Relaxed structures from a DFT study of these cases:
- bis(tert-butylimido)bis(dimethylamido)molybdenum adsorbed on bare Pt(111)
- the reaction Mo(NtBu)2(NMe2)2 → Mo(NtBu)2(NMe2)* + NMe2* (Mo(NtBu)2(NMe2)2 = bis(tert-butylimido)bis(dimethylamido)molybdenum) on bare Pt(111)
- the reaction Mo(NtBu)2(NMe2)2 → C12H29MoN4* + H* (by C-H scission; Mo(NtBu)2(NMe2)2 = bis(tert-butylimido)bis(dimethylamido)molybdenum) on bare Pt(111)

They can include metastable forms and reference structures, such as a clean host or a free molecule. Learned potentials proposed many of the starting structures, and made any amorphous part.

A slab (C12H30MoN4Pt64), relaxed in r2SCAN+rVV10 with the first 32 atoms held:
111
Lattice="11.1024 0 0 -5.5512 9.615 0 0 0 30" pbc="T T F"
Pt 0 1.602 6
Pt 2.776 1.602 6
Pt 5.551 1.602 6
Pt 8.327 1.602 6
Pt -1.388 4.006 6
Pt 1.388 4.006 6
Pt 4.163 4.006 6
Pt 6.939 4.006 6
Pt -2.776 6.41 6
Pt 0 6.41 6
Pt 2.776 6.41 6
Pt 5.551 6.41 6
Pt -4.163 8.814 6
Pt -1.388 8.814 6
Pt 1.388 8.814 6
Pt 4.163 8.814 6
Pt 1.388 0.801 8.266
Pt 4.163 0.801 8.266
Pt 6.939 0.801 8.266
Pt 9.715 0.801 8.266
Pt 0 3.205 8.266
Pt 2.776 3.205 8.266
Pt 5.551 3.205 8.266
Pt 8.327 3.205 8.266
Pt -1.388 5.609 8.266
Pt 1.388 5.609 8.266
Pt 4.163 5.609 8.266
Pt 6.939 5.609 8.266
Pt -2.776 8.012 8.266
Pt 0 8.012 8.266
Pt 2.776 8.012 8.266
Pt 5.551 8.012 8.266
Pt -0.001 0.002 10.486
Pt -1.395 2.423 10.497
Pt 1.383 2.405 10.494
Pt 4.166 2.412 10.484
Pt 6.942 2.458 10.519
Pt -0.022 4.801 10.496
Pt 2.773 4.807 10.485
Pt -1.435 7.181 10.516
Pt 1.398 7.209 10.475
Pt -2.783 9.608 10.484
Pt 0.013 9.608 10.461
Pt 2.784 9.607 10.479
Pt 5.572 4.831 10.632
Pt 4.218 7.182 10.551
Pt 6.928 7.181 10.632
Pt 8.283 4.832 10.713
Pt 5.541 1.555 12.722
Pt 8.353 1.56 12.735
Pt 0.046 6.406 12.727
Pt -1.352 8.845 12.719
Pt 0.008 1.607 12.792
Pt 2.77 1.604 12.769
Pt -1.335 3.974 12.841
Pt 1.386 3.993 12.79
Pt 4.119 3.992 12.76
Pt 2.758 6.403 12.75
Pt 1.399 8.808 12.784
Pt 4.16 8.831 12.765
Pt -4.176 8.858 12.76
Pt 6.944 3.901 13.048
Pt -2.685 6.457 13.043
Pt 5.505 6.435 13.129
H 2.762 6.741 14.888
H 4.24 8.813 15.007
N 6.733 3.485 15.094
N -2.422 6.847 15.084
H 7.638 1.581 15.194
H 4.621 3.657 15.165
H -0.32 7.019 15.176
H -3.621 8.595 15.154
H 5.24 2 15.295
N 5.518 6.409 15.276
H -1.876 8.881 15.291
H 8.756 2.94 15.419
H -0.936 5.369 15.393
Mo 7.107 5.513 15.405
C 7.751 2.579 15.641
C 5.418 3.043 15.59
C -1.126 6.418 15.623
C -2.694 8.207 15.582
H 3.123 5.326 15.902
C 3.119 6.417 15.881
C 4.492 8.514 16.038
C 4.5 6.994 16.182
H 5.465 8.943 16.283
H 2.401 6.787 16.617
H 7.604 2.507 16.724
H 5.411 3.123 16.685
H -1.129 6.573 16.707
H -2.771 8.172 16.677
H 3.735 8.941 16.702
N 7.515 5.293 17.107
C 4.832 6.645 17.631
H -1.011 4.738 17.808
H 4.824 5.565 17.777
H 9.166 3.241 17.933
H 5.81 7.029 17.912
H 4.077 7.093 18.28
C -1.777 4.22 18.382
C 8.02 5.031 18.435
H -2.044 6.936 18.636
H 6.738 3.297 18.724
C 6.976 4.233 19.232
C -2.808 6.359 19.158
H -3.711 6.964 19.229
H -1.404 4.073 19.398
H 6.057 4.804 19.358
H 7.374 3.995 20.22
H -2.45 6.156 20.17

A slab (C12H30MoN4Pt64), relaxed in r2SCAN+rVV10 with the first 32 atoms held:
111
Lattice="11.1024 0 0 -5.5512 9.615 0 0 0 30" pbc="T T F"
Pt 0 1.602 6
Pt 2.776 1.602 6
Pt 5.551 1.602 6
Pt 8.327 1.602 6
Pt -1.388 4.006 6
Pt 1.388 4.006 6
Pt 4.163 4.006 6
Pt 6.939 4.006 6
Pt -2.776 6.41 6
Pt 0 6.41 6
Pt 2.776 6.41 6
Pt 5.551 6.41 6
Pt -4.163 8.814 6
Pt -1.388 8.814 6
Pt 1.388 8.814 6
Pt 4.163 8.814 6
Pt 1.388 0.801 8.266
Pt 4.163 0.801 8.266
Pt 6.939 0.801 8.266
Pt 9.715 0.801 8.266
Pt 0 3.205 8.266
Pt 2.776 3.205 8.266
Pt 5.551 3.205 8.266
Pt 8.327 3.205 8.266
Pt -1.388 5.609 8.266
Pt 1.388 5.609 8.266
Pt 4.163 5.609 8.266
Pt 6.939 5.609 8.266
Pt -2.776 8.012 8.266
Pt 0 8.012 8.266
Pt 2.776 8.012 8.266
Pt 5.551 8.012 8.266
Pt 2.76 0.055 10.546
Pt 4.129 2.426 10.541
Pt 6.926 2.412 10.482
Pt 9.707 2.402 10.486
Pt 5.496 4.788 10.514
Pt 8.294 4.82 10.486
Pt -1.4 7.21 10.478
Pt 4.127 7.19 10.52
Pt 6.924 7.224 10.478
Pt -0.013 9.605 10.486
Pt 2.759 9.605 10.492
Pt 5.54 9.614 10.485
Pt 1.399 2.425 10.63
Pt 0.015 4.776 10.559
Pt 2.74 4.796 10.628
Pt 1.398 7.171 10.567
Pt 5.555 1.605 12.723
Pt -1.539 4.015 12.741
Pt 5.567 6.413 12.727
Pt -0.075 1.556 12.766
Pt 8.274 1.584 12.768
Pt 6.886 4.011 12.799
Pt -2.825 6.433 12.793
Pt -0.099 6.451 12.781
Pt -4.2 8.817 12.783
Pt -1.423 8.806 12.771
Pt 1.352 8.811 12.775
Pt 4.133 8.82 12.766
Pt 4.172 4.009 12.943
Pt 2.784 1.611 12.978
Pt 2.776 6.398 12.958
Pt 1.136 4.011 13.064
H -1.69 3.187 14.898
N 3.076 1.786 15.038
N 3.056 6.226 15.018
H 5.201 1.896 15.066
H -1.029 5.684 15.11
H 5.181 6.128 15.077
H 4.532 0.251 15.241
N 1.064 4.007 15.182
Mo 2.903 4.008 15.212
H 4.499 7.77 15.227
H 1.052 6.797 15.303
H 1.075 1.255 15.419
C 4.387 1.307 15.504
C 4.357 6.716 15.498
H -0.656 1.934 15.587
H 2.232 8.083 15.596
H -3.321 9.535 15.552
C 2.031 7.011 15.72
C 2.071 0.987 15.754
C -1.104 2.907 15.784
C -0.085 3.995 16.129
C -0.835 5.336 16.13
H 4.429 1.412 16.592
H 9.298 2.808 16.618
H -1.802 5.187 16.616
H 4.382 6.621 16.587
H -0.291 6.103 16.677
H 2.168 1.164 16.833
N 3.553 4.018 16.843
H 2.05 6.762 16.79
H 6.042 3.113 17.301
H 6.055 4.878 17.285
C 0.442 3.74 17.543
H 0.89 2.75 17.623
H 1.189 4.483 17.817
C 5.755 4.003 17.863
C 4.241 4.017 18.112
H -0.393 3.804 18.243
H 4.117 1.859 18.441
H 4.171 6.181 18.429
H 6.294 4.007 18.814
C 3.822 2.786 18.931
C 3.852 5.265 18.922
H 2.742 2.774 19.077
H 2.772 5.308 19.071
H 4.304 2.821 19.91
H 4.332 5.222 19.902

A slab (C12H30MoN4Pt64), relaxed in r2SCAN+rVV10 with the first 32 atoms held:
111
Lattice="11.1024 0 0 -5.5512 9.615 0 0 0 30" pbc="T T F"
Pt 0 1.602 6
Pt 2.776 1.602 6
Pt 5.551 1.602 6
Pt 8.327 1.602 6
Pt -1.388 4.006 6
Pt 1.388 4.006 6
Pt 4.163 4.006 6
Pt 6.939 4.006 6
Pt -2.776 6.41 6
Pt 0 6.41 6
Pt 2.776 6.41 6
Pt 5.551 6.41 6
Pt -4.163 8.814 6
Pt -1.388 8.814 6
Pt 1.388 8.814 6
Pt 4.163 8.814 6
Pt 1.388 0.801 8.266
Pt 4.163 0.801 8.266
Pt 6.939 0.801 8.266
Pt 9.715 0.801 8.266
Pt 0 3.205 8.266
Pt 2.776 3.205 8.266
Pt 5.551 3.205 8.266
Pt 8.327 3.205 8.266
Pt -1.388 5.609 8.266
Pt 1.388 5.609 8.266
Pt 4.163 5.609 8.266
Pt 6.939 5.609 8.266
Pt -2.776 8.012 8.266
Pt 0 8.012 8.266
Pt 2.776 8.012 8.266
Pt 5.551 8.012 8.266
Pt 5.534 0.003 10.487
Pt 1.386 2.406 10.489
Pt 6.911 2.441 10.535
Pt 9.699 2.403 10.48
Pt 0 4.81 10.479
Pt 8.278 4.799 10.542
Pt -1.413 7.196 10.498
Pt 1.381 7.195 10.487
Pt 4.18 7.168 10.535
Pt 6.907 7.172 10.539
Pt -2.774 9.614 10.476
Pt 2.748 9.6 10.465
Pt 5.541 9.604 10.48
Pt 4.17 2.454 10.558
Pt 2.822 4.786 10.566
Pt 5.557 4.81 10.805
Pt 8.317 1.55 12.726
Pt 2.738 1.567 12.747
Pt -1.386 3.996 12.729
Pt -4.174 8.82 12.723
Pt 4.11 8.835 12.723
Pt 5.507 1.523 12.768
Pt -0.028 1.59 12.767
Pt 1.335 3.996 12.767
Pt -2.769 6.415 12.808
Pt -0.039 6.4 12.796
Pt 2.681 6.413 12.771
Pt -1.415 8.786 12.793
Pt 1.347 8.792 12.781
Pt 6.945 3.927 13.057
Pt 5.482 6.457 13.052
Pt 4.075 3.959 13.156
H 2.375 1.767 14.893
N 7.26 3.562 15.103
H 1.408 4.112 15.051
N 5.321 6.916 15.093
H 6.081 1.801 15.198
H -1.738 3.427 15.177
H 3.207 6.769 15.181
H -4.857 8.811 15.163
H 7.831 1.536 15.309
N 4.109 3.948 15.3
H 3.847 8.418 15.306
Mo 5.678 4.883 15.425
H -2.379 5.066 15.4
H -3.749 7.442 15.378
C 7.01 2.201 15.61
C 8.552 4.013 15.631
C 4.016 7.373 15.6
C 6.356 7.815 15.616
H 3.821 1.331 15.831
C 2.879 1.88 15.867
C 1.785 4.131 16.086
C 3.095 3.354 16.203
H 1.916 5.175 16.377
H 2.229 1.426 16.62
H 6.95 2.238 16.706
H 1.028 3.674 16.728
H 8.56 3.858 16.716
H 4.015 7.294 16.695
H 6.232 7.899 16.701
N 6.07 5.13 17.126
C 3.582 3.424 17.649
H 4.506 2.858 17.77
H -3.272 7.096 17.853
H 3.76 4.454 17.952
H -2.437 5.545 17.951
H 2.818 2.993 18.297
C -3.205 6.164 18.412
C 6.543 5.437 18.456
H 5.42 7.293 18.651
H 7.415 3.467 18.753
H 4.545 5.865 19.223
C 5.524 6.339 19.17
C 6.709 4.133 19.251
H 5.758 3.615 19.358
H -2.89 6.397 19.431
H 7.095 4.359 20.247
H 5.865 6.54 20.188

A slab (C12H30MoN4Pt64), relaxed in r2SCAN+rVV10 with the first 32 atoms held:
111
Lattice="11.1024 0 0 -5.5512 9.615 0 0 0 30" pbc="T T F"
Pt 0 1.602 6
Pt 2.776 1.602 6
Pt 5.551 1.602 6
Pt 8.327 1.602 6
Pt -1.388 4.006 6
Pt 1.388 4.006 6
Pt 4.163 4.006 6
Pt 6.939 4.006 6
Pt -2.776 6.41 6
Pt 0 6.41 6
Pt 2.776 6.41 6
Pt 5.551 6.41 6
Pt -4.163 8.814 6
Pt -1.388 8.814 6
Pt 1.388 8.814 6
Pt 4.163 8.814 6
Pt 1.388 0.801 8.266
Pt 4.163 0.801 8.266
Pt 6.939 0.801 8.266
Pt 9.715 0.801 8.266
Pt 0 3.205 8.266
Pt 2.776 3.205 8.266
Pt 5.551 3.205 8.266
Pt 8.327 3.205 8.266
Pt -1.388 5.609 8.266
Pt 1.388 5.609 8.266
Pt 4.163 5.609 8.266
Pt 6.939 5.609 8.266
Pt -2.776 8.012 8.266
Pt 0 8.012 8.266
Pt 2.776 8.012 8.266
Pt 5.551 8.012 8.266
Pt 1.388 2.402 10.486
Pt 4.161 2.408 10.494
Pt 6.943 2.403 10.494
Pt 9.711 2.392 10.506
Pt -2.776 4.809 10.495
Pt -0.008 4.817 10.499
Pt 5.55 4.809 10.501
Pt -4.167 7.217 10.494
Pt 4.137 7.207 10.541
Pt 0.003 9.594 10.547
Pt 2.743 9.607 10.525
Pt 5.55 9.613 10.485
Pt 2.765 4.841 10.555
Pt -1.379 7.225 10.553
Pt 1.384 7.21 10.577
Pt -2.739 9.6 10.553
Pt -0.003 1.605 12.797
Pt 2.761 1.621 12.777
Pt 5.576 1.628 12.754
Pt 8.323 1.604 12.81
Pt -1.404 3.989 12.783
Pt 1.367 3.976 12.773
Pt 4.167 4.003 12.774
Pt 6.935 4.003 12.794
Pt -2.801 6.388 12.774
Pt -0.036 6.358 12.843
Pt 5.563 6.412 12.771
Pt -4.178 8.819 12.776
Pt 4.173 8.861 12.755
Pt 1.392 8.824 12.942
Pt 2.768 6.432 12.954
Pt -1.375 8.831 12.954
N 2.682 6.638 15.025
N -1.168 8.854 15.026
H 3.748 8.469 15.147
H 5.448 1.07 15.212
H 3.672 1.229 15.21
H 2.066 4.637 15.241
H 4.761 7.004 15.232
H -2.59 7.313 15.23
H -0.182 3.529 15.31
Mo 0.686 7.63 15.321
H -2.458 4.88 15.361
C 4.514 0.61 15.547
H 3.803 4.903 15.483
C 3.801 7.446 15.531
H -3.235 8.949 15.466
C 2.802 5.317 15.661
C -2.375 8.292 15.651
N -0.16 6.149 15.789
C -0.115 3.767 16.377
C -2.246 5.031 16.424
H 4.501 0.56 16.638
H 3.748 7.47 16.624
H 7.994 1.217 16.731
H 0.927 3.715 16.687
C -0.731 5.146 16.666
H 2.64 5.422 16.742
H -2.212 8.206 16.734
N 1.223 8.512 16.735
H -2.779 5.913 16.773
H -0.675 3.01 16.931
H 8.481 4.165 16.973
H 9.251 0.06 17.175
C 8.353 0.564 17.529
C 1.708 9.173 17.923
H 5.821 1.192 18.028
C -0.463 5.538 18.123
H 0.61 5.568 18.315
H -0.881 6.525 18.337
H 8.621 1.176 18.395
H 3.01 7.503 18.461
C 6.113 0.318 18.608
H -0.305 9.286 18.746
H -0.92 4.809 18.797
C 2.247 8.135 18.917
H 1.439 7.496 19.273
H 6.451 0.659 19.589
H 2.692 8.645 19.774

A slab (C12H30MoN4Pt64), relaxed in r2SCAN+rVV10 with the first 32 atoms held:
111
Lattice="11.1024 0 0 -5.5512 9.615 0 0 0 30" pbc="T T F"
Pt 0 1.602 6
Pt 2.776 1.602 6
Pt 5.551 1.602 6
Pt 8.327 1.602 6
Pt -1.388 4.006 6
Pt 1.388 4.006 6
Pt 4.163 4.006 6
Pt 6.939 4.006 6
Pt -2.776 6.41 6
Pt 0 6.41 6
Pt 2.776 6.41 6
Pt 5.551 6.41 6
Pt -4.163 8.814 6
Pt -1.388 8.814 6
Pt 1.388 8.814 6
Pt 4.163 8.814 6
Pt 1.388 0.801 8.266
Pt 4.163 0.801 8.266
Pt 6.939 0.801 8.266
Pt 9.715 0.801 8.266
Pt 0 3.205 8.266
Pt 2.776 3.205 8.266
Pt 5.551 3.205 8.266
Pt 8.327 3.205 8.266
Pt -1.388 5.609 8.266
Pt 1.388 5.609 8.266
Pt 4.163 5.609 8.266
Pt 6.939 5.609 8.266
Pt -2.776 8.012 8.266
Pt 0 8.012 8.266
Pt 2.776 8.012 8.266
Pt 5.551 8.012 8.266
Pt -1.371 2.407 10.487
Pt 1.385 2.402 10.48
Pt 4.171 2.39 10.48
Pt 6.965 2.387 10.465
Pt -2.747 4.843 10.535
Pt 2.773 4.804 10.49
Pt 5.564 4.803 10.479
Pt -4.114 7.203 10.538
Pt 4.163 7.213 10.476
Pt -5.526 9.601 10.498
Pt -2.744 9.576 10.542
Pt -0.019 9.572 10.535
Pt 2.781 9.599 10.486
Pt -0.005 4.858 10.567
Pt 1.34 7.192 10.556
Pt -1.393 7.215 10.807
Pt 2.783 1.607 12.729
Pt 5.6 1.62 12.726
Pt 6.946 3.95 12.724
Pt 2.824 6.395 12.744
Pt 5.551 6.396 12.721
Pt 0.027 1.573 12.797
Pt 8.366 1.578 12.781
Pt -1.345 3.921 12.773
Pt 1.421 3.964 12.769
Pt 4.186 3.987 12.767
Pt -4.171 8.817 12.807
Pt 1.478 8.814 12.768
Pt 4.201 8.803 12.792
Pt -2.782 6.329 13.052
Pt -1.321 8.856 13.061
Pt 0.082 6.353 13.159
H 2.811 5.85 14.872
H 1.164 3.922 15.098
N -3.109 5.968 15.093
N -1.159 9.312 15.107
H 3.461 1.589 15.188
H -1.938 4.204 15.191
H 5.888 5.841 15.156
H 0.955 9.164 15.204
H 5.867 1.2 15.305
H 7.414 3.945 15.295
N 0.077 6.391 15.299
H 2.359 0.217 15.405
Mo -1.517 7.283 15.425
H 6.535 7.479 15.37
C 5.697 0.159 15.612
C 3.357 0.591 15.638
C 8.236 4.608 15.6
C 6.701 6.428 15.611
C 2.489 6.28 15.834
H 2.537 7.368 15.76
C 1.007 4.274 16.129
C 1.088 5.798 16.205
H 0.032 3.915 16.464
H 3.203 5.942 16.59
H 5.694 0.094 16.708
H 3.488 0.67 16.723
H 8.293 4.644 16.696
H 6.684 6.282 16.696
H 1.784 3.833 16.759
N -1.924 7.495 17.127
C 0.824 6.241 17.643
H 0.895 7.326 17.727
H -4.481 8.092 17.828
H -0.162 5.928 17.975
H -3.53 9.565 18.025
H 1.576 5.789 18.293
C -3.711 8.571 18.431
C -2.421 7.736 18.462
H 7.583 5.863 18.635
H -1.105 9.437 18.781
H -1.836 5.755 19.169
C -2.719 6.394 19.15
C -1.361 8.497 19.273
H -0.454 7.906 19.389
H -4.091 8.682 19.449
H -3.036 6.573 20.18
H -1.756 8.725 20.266

A slab (C12H30MoN4Pt64), relaxed in r2SCAN+rVV10 with the first 32 atoms held:
111
Lattice="11.1024 0 0 -5.5512 9.615 0 0 0 30" pbc="T T F"
Pt 0 1.602 6
Pt 2.776 1.602 6
Pt 5.551 1.602 6
Pt 8.327 1.602 6
Pt -1.388 4.006 6
Pt 1.388 4.006 6
Pt 4.163 4.006 6
Pt 6.939 4.006 6
Pt -2.776 6.41 6
Pt 0 6.41 6
Pt 2.776 6.41 6
Pt 5.551 6.41 6
Pt -4.163 8.814 6
Pt -1.388 8.814 6
Pt 1.388 8.814 6
Pt 4.163 8.814 6
Pt 1.388 0.801 8.266
Pt 4.163 0.801 8.266
Pt 6.939 0.801 8.266
Pt 9.715 0.801 8.266
Pt 0 3.205 8.266
Pt 2.776 3.205 8.266
Pt 5.551 3.205 8.266
Pt 8.327 3.205 8.266
Pt -1.388 5.609 8.266
Pt 1.388 5.609 8.266
Pt 4.163 5.609 8.266
Pt 6.939 5.609 8.266
Pt -2.776 8.012 8.266
Pt 0 8.012 8.266
Pt 2.776 8.012 8.266
Pt 5.551 8.012 8.266
Pt 2.738 0.019 10.508
Pt 8.287 0.006 10.481
Pt 11.07 0.009 10.463
Pt 4.114 2.424 10.523
Pt 6.92 2.413 10.469
Pt 9.706 2.409 10.493
Pt 5.504 4.787 10.515
Pt 8.322 4.813 10.491
Pt 1.368 7.181 10.549
Pt 4.116 7.186 10.523
Pt 6.895 7.181 10.481
Pt -0.048 9.607 10.49
Pt 0.006 4.768 10.572
Pt 2.725 4.819 10.623
Pt -1.428 7.26 10.565
Pt 1.424 2.407 10.701
Pt 5.541 1.623 12.689
Pt -4.327 8.733 12.703
Pt 1.288 8.85 12.747
Pt 4.071 8.834 12.732
Pt -0.146 1.552 12.79
Pt 8.246 1.602 12.791
Pt 4.149 3.939 12.848
Pt -1.513 3.983 12.817
Pt 6.886 3.996 12.798
Pt -2.882 6.349 12.816
Pt -0.136 6.382 12.785
Pt 5.489 6.362 12.8
Pt -1.505 8.739 12.897
Pt 2.654 1.478 12.982
Pt 2.676 6.491 12.959
Pt 1.213 3.935 13.083
N 3.442 0.243 14.552
H 5.287 1.26 14.814
H -3.945 8.841 14.919
Mo 3.136 4.718 14.992
H -0.759 2.172 15.091
N 2.744 6.746 15.089
N 1.444 3.997 15.174
H 4.797 7.236 15.248
H 0.64 6.684 15.252
H 3.688 8.625 15.284
C 4.475 0.823 15.411
H -1.135 4.634 15.382
H 1.365 8.292 15.439
C -3.032 9.145 15.449
H 0.783 1.452 15.579
H 6.85 4.374 15.623
C 3.832 7.587 15.615
C 1.485 7.226 15.673
H -2.54 8.244 15.832
C -0.016 2.119 15.896
H 4.032 1.618 16.021
H 6.326 2.733 15.985
H 4.899 0.048 16.062
C 0.53 3.509 16.217
H 2.249 0.178 16.291
N 4.244 4.428 16.316
C 6.561 3.698 16.433
C -0.649 4.479 16.352
H -0.33 5.444 16.747
H 3.809 7.545 16.71
H -0.507 1.7 16.779
H 1.519 7.095 16.764
H -1.382 4.051 17.038
H 6.064 6.305 17
H 7.412 3.57 17.107
C 5.366 4.261 17.209
H 2.113 2.721 17.479
C 1.301 3.448 17.538
H 1.737 4.419 17.783
C 5.745 5.628 17.793
H 4.705 2.329 17.963
H 0.622 3.156 18.342
C 4.968 3.315 18.349
H 4.9 6.071 18.323
H 6.572 5.507 18.497
H 4.113 3.712 18.898
H 5.805 3.199 19.041

A slab (C12H30MoN4Pt64), relaxed in r2SCAN+rVV10 with the first 32 atoms held:
111
Lattice="11.1024 0 0 -5.5512 9.615 0 0 0 30" pbc="T T F"
Pt 0 1.602 6
Pt 2.776 1.602 6
Pt 5.551 1.602 6
Pt 8.327 1.602 6
Pt -1.388 4.006 6
Pt 1.388 4.006 6
Pt 4.163 4.006 6
Pt 6.939 4.006 6
Pt -2.776 6.41 6
Pt 0 6.41 6
Pt 2.776 6.41 6
Pt 5.551 6.41 6
Pt -4.163 8.814 6
Pt -1.388 8.814 6
Pt 1.388 8.814 6
Pt 4.163 8.814 6
Pt 1.388 0.801 8.266
Pt 4.163 0.801 8.266
Pt 6.939 0.801 8.266
Pt 9.715 0.801 8.266
Pt 0 3.205 8.266
Pt 2.776 3.205 8.266
Pt 5.551 3.205 8.266
Pt 8.327 3.205 8.266
Pt -1.388 5.609 8.266
Pt 1.388 5.609 8.266
Pt 4.163 5.609 8.266
Pt 6.939 5.609 8.266
Pt -2.776 8.012 8.266
Pt 0 8.012 8.266
Pt 2.776 8.012 8.266
Pt 5.551 8.012 8.266
Pt 2.756 0.043 10.532
Pt 5.531 0.006 10.513
Pt 8.3 0.005 10.504
Pt 4.148 2.423 10.524
Pt 9.683 2.395 10.507
Pt 5.521 4.793 10.51
Pt 8.295 4.802 10.496
Pt -1.396 7.202 10.474
Pt 4.121 7.194 10.516
Pt 6.925 7.22 10.476
Pt 5.533 9.614 10.482
Pt 1.399 2.417 10.613
Pt 6.896 2.394 10.55
Pt 0.001 4.756 10.58
Pt 2.732 4.8 10.596
Pt 1.387 7.176 10.559
Pt 5.555 6.429 12.733
Pt -0.062 1.54 12.768
Pt 8.254 1.539 12.836
Pt -1.508 4.025 12.794
Pt 6.852 4.04 12.841
Pt -2.833 6.446 12.789
Pt -0.103 6.425 12.788
Pt -4.212 8.815 12.783
Pt -1.44 8.771 12.76
Pt 1.332 8.794 12.776
Pt 4.123 8.819 12.763
Pt 2.775 1.621 12.914
Pt 5.485 1.574 12.891
Pt 4.16 4.056 12.853
Pt 2.742 6.414 12.944
Pt 1.158 3.976 13.081
H 8.205 3.158 13.7
C 4.876 1.559 14.849
N 3.442 1.836 14.887
H -0.928 2.228 14.997
N 2.983 6.245 15.01
Mo 3.048 4.024 15.148
H -1.286 4.919 15.079
H 5.101 6.384 15.109
N 1.216 3.862 15.205
H 5.098 0.577 15.278
H 5.458 2.349 15.324
H 0.921 6.568 15.276
H 4.243 7.934 15.275
C 4.211 6.866 15.528
H -2.499 9.471 15.512
H 1.672 0.957 15.585
H 1.933 7.992 15.565
C 1.864 6.905 15.698
C 2.741 0.88 15.754
C -0.587 2.362 16.028
C -0.901 4.827 16.101
C 0.134 3.702 16.207
H 0.049 1.52 16.297
H -0.493 5.789 16.405
H 6.529 3.786 16.588
H 4.223 6.753 16.618
H 9.637 2.343 16.677
N 3.853 4.029 16.705
H 2.971 1.094 16.803
H -1.743 4.591 16.755
H 1.906 6.671 16.771
H 6.165 5.448 17.05
C 6.161 4.416 17.4
H 5.161 1.858 17.61
C 0.751 3.737 17.609
H 1.476 2.931 17.738
C 4.751 3.985 17.831
H 1.257 4.685 17.792
H 6.849 4.335 18.246
H -0.045 3.616 18.346
C 4.794 2.548 18.37
H 4.167 5.944 18.583
H 3.8 2.228 18.687
C 4.222 4.913 18.934
H 5.463 2.502 19.232
H 3.227 4.6 19.25
H 4.89 4.88 19.797
